Relaxed point defects in CaZn2P2O8 (P-1)

Each is one defect in a periodic cell, named by the atoms that it adds and removes. Nearby atoms may have rearranged, and its site needn't be the most stable one. Unless it was free, the lattice is the bulk crystal's, which may come from another functional.

One interstitial Ag atom (AgCa2O16P4Zn4), relaxed in r2SCAN with the lattice free:
27
Lattice="5.0024 -0.0125 -0.0121 -0.6265 8.352 0.0806 -2.5434 4.7355 8.0981" pbc="T T T"
Ca 0.877 1.745 0.384
O 1.34 6.168 0.467
O -0.71 5.01 1.291
O 3.87 8.166 1.418
P 0.802 5.241 1.526
O 1.515 3.867 1.599
O 4.224 2.089 2.263
O 1.563 8.928 2.288
Zn 3.286 3.785 2.441
P 3.095 8.981 2.449
O 0.957 5.901 2.94
Zn 0.396 7.74 3.361
O -1.475 8.417 3.861
Ag 0.601 10.698 4.119
O 3.303 4.627 4.297
Zn 1.432 5.304 4.796
O 0.871 7.143 5.217
P -1.267 4.063 5.708
Zn -1.458 9.259 5.716
O 0.265 4.116 5.87
O 2.607 10.943 5.882
P 1.026 7.803 6.631
O 0.313 9.177 6.558
O -2.042 4.879 6.74
O 2.538 8.034 6.866
O 0.488 6.876 7.691
Ca 0.951 11.3 7.774
